Relaxed structures from a DFT study of an ordered alloy with Be on 1 of 8 Ga sites in GaAs (F-43m); neutral Ga7BeAs8 cell of symmetry F-43m, in tension along [111]

They can include metastable forms, forms that only their symmetry keeps from distorting, and reference structures, such as a clean host or a free molecule. Many lattices were held, and may come from another functional.

The crystal with its guest (Ga7BeAs8), relaxed in r2SCAN with its tensile strain held at 1% and its other strains free:
{"group": "R3m", "cell": {"a": 7.908, "c": 19.607}, "sites": [["As", "3a", 0, 0, 0.3749], ["As", "3a", 0, 0, 0.8818], ["As", "9b", 0.002, 0.501, 0.8756], ["As", "9b", 0.1758, 0.3515, 0.7064], ["Be", "3a", 0, 0, 0.9997], ["Ga", "3a", 0, 0, 0.4999], ["Ga", "9b", 0.0061, 0.503, 0.498], ["Ga", "9b", 0.1696, 0.3392, 0.3345]]}

The crystal with its guest (Ga7BeAs8), relaxed in r2SCAN with its tensile strain held at 2.5% and its other strains free:
{"group": "R3m", "cell": {"a": 7.883, "c": 19.899}, "sites": [["As", "3a", 0, 0, 0.3756], ["As", "3a", 0, 0, 0.882], ["As", "9b", 0.0021, 0.5011, 0.8761], ["As", "9b", 0.1758, 0.3515, 0.7069], ["Be", "3a", 0, 0, 0.9992], ["Ga", "3a", 0, 0, 0.4996], ["Ga", "9b", 0.006, 0.503, 0.4976], ["Ga", "9b", 0.1695, 0.3389, 0.334]]}

The crystal with its guest (Ga7BeAs8), relaxed in r2SCAN with its tensile strain held at 5% and its other strains free:
{"group": "R3m", "cell": {"a": 7.846, "c": 20.384}, "sites": [["As", "3a", 0, 0, 0.118], ["As", "3a", 0, 0, 0.6236], ["As", "9b", 0.0183, 0.5092, 0.6257], ["As", "9b", 0.1677, 0.3355, 0.4566], ["Be", "3a", 0, 0, 0.0014], ["Ga", "3a", 0, 0, 0.5011], ["Ga", "9b", 0.0057, 0.5028, 0], ["Ga", "9b", 0.1697, 0.3394, 0.8365]]}

The crystal with its guest (Ga7BeAs8), relaxed in r2SCAN with its tensile strain held at 7.5% and its other strains free:
{"group": "R3m", "cell": {"a": 7.815, "c": 20.869}, "sites": [["As", "3a", 0, 0, 0.3771], ["As", "3a", 0, 0, 0.8819], ["As", "9b", 0.0021, 0.5011, 0.8771], ["As", "9b", 0.1758, 0.3517, 0.7082], ["Be", "3a", 0, 0, 0.9989], ["Ga", "3a", 0, 0, 0.4985], ["Ga", "9b", 0.0058, 0.5029, 0.4964], ["Ga", "9b", 0.1694, 0.3387, 0.3329]]}

The crystal with its guest (Ga7BeAs8), relaxed in r2SCAN with its tensile strain held at 10% and its other strains free:
{"group": "R3m", "cell": {"a": 7.795, "c": 21.354}, "sites": [["As", "3a", 0, 0, 0.3774], ["As", "3a", 0, 0, 0.8813], ["As", "9b", 0.0024, 0.5012, 0.8771], ["As", "9b", 0.1758, 0.3516, 0.7085], ["Be", "3a", 0, 0, 0.9998], ["Ga", "3a", 0, 0, 0.4983], ["Ga", "9b", 0.0059, 0.503, 0.496], ["Ga", "9b", 0.1692, 0.3384, 0.3328]]}

The crystal with its guest (Ga7BeAs8), relaxed in r2SCAN with its tensile strain held at 12.5% and its other strains free:
{"group": "R3m", "cell": {"a": 7.78, "c": 21.84}, "sites": [["As", "3a", 0, 0, 0.1198], ["As", "3a", 0, 0, 0.6226], ["As", "9b", 0.018, 0.509, 0.6248], ["As", "9b", 0.168, 0.3361, 0.4564], ["Be", "3a", 0, 0, 0.9982], ["Ga", "3a", 0, 0, 0.5016], ["Ga", "9b", 0.0047, 0.5024, 0.0004], ["Ga", "9b", 0.1696, 0.3393, 0.8377]]}

The crystal with its guest (Ga7BeAs8), relaxed in r2SCAN with its tensile strain held at 15% and its other strains free:
{"group": "R3m", "cell": {"a": 7.776, "c": 22.325}, "sites": [["As", "3a", 0, 0, 0.3778], ["As", "3a", 0, 0, 0.8764], ["As", "9b", 0.0047, 0.5024, 0.8756], ["As", "9b", 0.1739, 0.3478, 0.7087], ["Be", "3a", 0, 0, 0.0126], ["Ga", "3a", 0, 0, 0.499], ["Ga", "9b", 0.0077, 0.5039, 0.4936], ["Ga", "9b", 0.1678, 0.3357, 0.3335]]}

The crystal with its guest (Ga7BeAs8), relaxed in r2SCAN with its tensile strain held at 17.5% and its other strains free:
{"group": "R3m", "cell": {"a": 7.771, "c": 22.81}, "sites": [["As", "3a", 0, 0, 0.1276], ["As", "3a", 0, 0, 0.6223], ["As", "9b", 0.0121, 0.506, 0.6244], ["As", "9b", 0.1697, 0.3394, 0.4591], ["Be", "3a", 0, 0, 0.9784], ["Ga", "3a", 0, 0, 0.5006], ["Ga", "9b", 0.0008, 0.5004, 0.9988], ["Ga", "9b", 0.1706, 0.3413, 0.8414]]}

The crystal with its guest (Ga7BeAs8), relaxed in r2SCAN with its tensile strain held at 13.1% and its other strains free:
{"group": "R3m", "cell": {"a": 7.777, "c": 21.956}, "sites": [["As", "3a", 0, 0, 0.1207], ["As", "3a", 0, 0, 0.6223], ["As", "9b", 0.017, 0.5085, 0.6248], ["As", "9b", 0.1683, 0.3366, 0.4567], ["Be", "3a", 0, 0, 0.9954], ["Ga", "3a", 0, 0, 0.5015], ["Ga", "9b", 0.0041, 0.502, 0.0003], ["Ga", "9b", 0.1699, 0.3399, 0.8383]]}

The crystal with its guest (Ga7BeAs8), relaxed in r2SCAN with its tensile strain held at 13.7% and its other strains free:
{"group": "R3m", "cell": {"a": 7.775, "c": 22.073}, "sites": [["As", "3a", 0, 0, 0.1215], ["As", "3a", 0, 0, 0.6224], ["As", "9b", 0.0162, 0.5081, 0.6247], ["As", "9b", 0.1685, 0.337, 0.4569], ["Be", "3a", 0, 0, 0.9929], ["Ga", "3a", 0, 0, 0.5014], ["Ga", "9b", 0.0036, 0.5018, 0.0003], ["Ga", "9b", 0.1702, 0.3403, 0.8387]]}

The crystal with its guest (Ga7BeAs8), relaxed in PBEsol with its tensile strain held at 1% and its other strains free:
{"group": "R3m", "cell": {"a": 7.887, "c": 19.556}, "sites": [["As", "3a", 0, 0, 0.1175], ["As", "3a", 0, 0, 0.6253], ["As", "9b", 0.02, 0.51, 0.6271], ["As", "9b", 0.1678, 0.3357, 0.4577], ["Be", "3a", 0, 0, 0.0003], ["Ga", "3a", 0, 0, 0.5003], ["Ga", "9b", 0.0065, 0.5033, 0.9987], ["Ga", "9b", 0.17, 0.34, 0.8354]]}

The crystal with its guest (Ga7BeAs8), relaxed in PBEsol with its tensile strain held at 2.5% and its other strains free:
{"group": "R3m", "cell": {"a": 7.86, "c": 19.847}, "sites": [["As", "3a", 0, 0, 0.3754], ["As", "3a", 0, 0, 0.8827], ["As", "9b", 0.0024, 0.5012, 0.8762], ["As", "9b", 0.1767, 0.3534, 0.7068], ["Be", "3a", 0, 0, 0.9991], ["Ga", "3a", 0, 0, 0.4994], ["Ga", "9b", 0.0066, 0.5033, 0.4974], ["Ga", "9b", 0.1698, 0.3396, 0.3341]]}

The crystal with its guest (Ga7BeAs8), relaxed in PBEsol with its tensile strain held at 5% and its other strains free:
{"group": "R3m", "cell": {"a": 7.82, "c": 20.331}, "sites": [["As", "3a", 0, 0, 0.3764], ["As", "3a", 0, 0, 0.8827], ["As", "9b", 0.0025, 0.5012, 0.8769], ["As", "9b", 0.1768, 0.3537, 0.7075], ["Be", "3a", 0, 0, 0.9983], ["Ga", "3a", 0, 0, 0.4988], ["Ga", "9b", 0.0062, 0.5031, 0.4967], ["Ga", "9b", 0.1698, 0.3395, 0.3334]]}

The crystal with its guest (Ga7BeAs8), relaxed in PBEsol with its tensile strain held at 7.5% and its other strains free:
{"group": "R3m", "cell": {"a": 7.787, "c": 20.815}, "sites": [["As", "3a", 0, 0, 0.1176], ["As", "3a", 0, 0, 0.6228], ["As", "9b", 0.0207, 0.5104, 0.6253], ["As", "9b", 0.1681, 0.3361, 0.4559], ["Be", "3a", 0, 0, 0.002], ["Ga", "3a", 0, 0, 0.5015], ["Ga", "9b", 0.0058, 0.5029, 0.0003], ["Ga", "9b", 0.1697, 0.3393, 0.8373]]}

The crystal with its guest (Ga7BeAs8), relaxed in PBEsol with its tensile strain held at 10% and its other strains free:
{"group": "R3m", "cell": {"a": 7.764, "c": 21.299}, "sites": [["As", "3a", 0, 0, 0.3776], ["As", "3a", 0, 0, 0.8819], ["As", "9b", 0.0028, 0.5014, 0.8776], ["As", "9b", 0.177, 0.354, 0.7084], ["Be", "3a", 0, 0, 0.9985], ["Ga", "3a", 0, 0, 0.4982], ["Ga", "9b", 0.0058, 0.5029, 0.4957], ["Ga", "9b", 0.1695, 0.339, 0.3328]]}

The crystal with its guest (Ga7BeAs8), relaxed in PBEsol with its tensile strain held at 12.5% and its other strains free:
{"group": "R3m", "cell": {"a": 7.747, "c": 21.783}, "sites": [["As", "3a", 0, 0, 0.378], ["As", "3a", 0, 0, 0.8812], ["As", "9b", 0.0031, 0.5016, 0.8774], ["As", "9b", 0.1768, 0.3536, 0.7086], ["Be", "3a", 0, 0, 0.9999], ["Ga", "3a", 0, 0, 0.4983], ["Ga", "9b", 0.0059, 0.5029, 0.4954], ["Ga", "9b", 0.1693, 0.3386, 0.3328]]}

The crystal with its guest (Ga7BeAs8), relaxed in PBEsol with its tensile strain held at 17.5% and its other strains free:
{"group": "R3m", "cell": {"a": 7.739, "c": 22.751}, "sites": [["As", "3a", 0, 0, 0.3785], ["As", "3a", 0, 0, 0.8751], ["As", "9b", 0.0061, 0.5031, 0.8752], ["As", "9b", 0.1741, 0.3481, 0.7089], ["Be", "3a", 0, 0, 0.0148], ["Ga", "3a", 0, 0, 0.4991], ["Ga", "9b", 0.0077, 0.5039, 0.4926], ["Ga", "9b", 0.1675, 0.3351, 0.3342]]}

The crystal with its guest (Ga7BeAs8), relaxed in PBEsol with its tensile strain held at 16.25% and its other strains free:
{"group": "R3m", "cell": {"a": 7.736, "c": 22.509}, "sites": [["As", "3a", 0, 0, 0.1226], ["As", "3a", 0, 0, 0.6216], ["As", "9b", 0.0175, 0.5087, 0.6247], ["As", "9b", 0.1691, 0.3382, 0.4571], ["Be", "3a", 0, 0, 0.9917], ["Ga", "3a", 0, 0, 0.5012], ["Ga", "9b", 0.0033, 0.5016, 0.9997], ["Ga", "9b", 0.17, 0.3401, 0.8395]]}

The crystal with its guest (Ga7BeAs8), relaxed in PBEsol with its tensile strain held at 15% and its other strains free:
{"group": "R3m", "cell": {"a": 7.736, "c": 22.267}, "sites": [["As", "3a", 0, 0, 0.3782], ["As", "3a", 0, 0, 0.879], ["As", "9b", 0.0042, 0.5021, 0.8768], ["As", "9b", 0.1759, 0.3518, 0.7087], ["Be", "3a", 0, 0, 0.005], ["Ga", "3a", 0, 0, 0.4986], ["Ga", "9b", 0.0066, 0.5033, 0.4945], ["Ga", "9b", 0.1687, 0.3374, 0.3331]]}

The crystal with its guest (Ga7BeAs8), relaxed in RPBE with its tensile strain held at 1% and its other strains free:
{"group": "R3m", "cell": {"a": 8.083, "c": 20.039}, "sites": [["As", "3a", 0, 0, 0.3747], ["As", "3a", 0, 0, 0.8825], ["As", "9b", 0.0019, 0.501, 0.8756], ["As", "9b", 0.1766, 0.3532, 0.7062], ["Be", "3a", 0, 0, 0.9998], ["Ga", "3a", 0, 0, 0.4997], ["Ga", "9b", 0.0064, 0.5032, 0.4981], ["Ga", "9b", 0.1698, 0.3397, 0.3346]]}

The crystal with its guest (Ga7BeAs8), relaxed in RPBE with its tensile strain held at 2.5% and its other strains free:
{"group": "R3m", "cell": {"a": 8.061, "c": 20.337}, "sites": [["As", "3a", 0, 0, 0.1174], ["As", "3a", 0, 0, 0.6247], ["As", "9b", 0.02, 0.51, 0.6267], ["As", "9b", 0.1677, 0.3354, 0.4573], ["Be", "3a", 0, 0, 0.0006], ["Ga", "3a", 0, 0, 0.5006], ["Ga", "9b", 0.0062, 0.5031, 0.9992], ["Ga", "9b", 0.1698, 0.3396, 0.8357]]}

The crystal with its guest (Ga7BeAs8), relaxed in RPBE with its tensile strain held at 5% and its other strains free:
{"group": "R3m", "cell": {"a": 8.026, "c": 20.833}, "sites": [["As", "3a", 0, 0, 0.3762], ["As", "3a", 0, 0, 0.8826], ["As", "9b", 0.0022, 0.5011, 0.8766], ["As", "9b", 0.1767, 0.3535, 0.7073], ["Be", "3a", 0, 0, 0.999], ["Ga", "3a", 0, 0, 0.499], ["Ga", "9b", 0.0062, 0.5031, 0.4969], ["Ga", "9b", 0.1696, 0.3392, 0.3336]]}

The crystal with its guest (Ga7BeAs8), relaxed in RPBE with its tensile strain held at 7.5% and its other strains free:
{"group": "R3m", "cell": {"a": 8.0, "c": 21.329}, "sites": [["As", "3a", 0, 0, 0.3769], ["As", "3a", 0, 0, 0.8824], ["As", "9b", 0.0025, 0.5012, 0.877], ["As", "9b", 0.1768, 0.3536, 0.7077], ["Be", "3a", 0, 0, 0.9994], ["Ga", "3a", 0, 0, 0.4989], ["Ga", "9b", 0.0061, 0.503, 0.4964], ["Ga", "9b", 0.1694, 0.3388, 0.3331]]}

The crystal with its guest (Ga7BeAs8), relaxed in RPBE with its tensile strain held at 10% and its other strains free:
{"group": "R3m", "cell": {"a": 7.978, "c": 21.825}, "sites": [["As", "3a", 0, 0, 0.1182], ["As", "3a", 0, 0, 0.6229], ["As", "9b", 0.0202, 0.5101, 0.6254], ["As", "9b", 0.168, 0.3359, 0.4564], ["Be", "3a", 0, 0, 0.9996], ["Ga", "3a", 0, 0, 0.5014], ["Ga", "9b", 0.0052, 0.5026, 0.0003], ["Ga", "9b", 0.1696, 0.3393, 0.8372]]}

The crystal with its guest (Ga7BeAs8), relaxed in RPBE with its tensile strain held at 15% and its other strains free:
{"group": "R3m", "cell": {"a": 7.96, "c": 22.817}, "sites": [["As", "3a", 0, 0, 0.3778], ["As", "3a", 0, 0, 0.8752], ["As", "9b", 0.0057, 0.5029, 0.8752], ["As", "9b", 0.1743, 0.3486, 0.7082], ["Be", "3a", 0, 0, 0.0172], ["Ga", "3a", 0, 0, 0.4995], ["Ga", "9b", 0.0088, 0.5044, 0.4929], ["Ga", "9b", 0.1673, 0.3346, 0.3338]]}

The crystal with its guest (Ga7BeAs8), relaxed in RPBE with its tensile strain held at 12.5% and its other strains free:
{"group": "R3m", "cell": {"a": 7.964, "c": 22.321}, "sites": [["As", "3a", 0, 0, 0.1206], ["As", "3a", 0, 0, 0.6225], ["As", "9b", 0.0185, 0.5093, 0.6254], ["As", "9b", 0.1685, 0.337, 0.4569], ["Be", "3a", 0, 0, 0.9936], ["Ga", "3a", 0, 0, 0.5011], ["Ga", "9b", 0.0039, 0.5019, 0.0001], ["Ga", "9b", 0.1702, 0.3404, 0.8383]]}
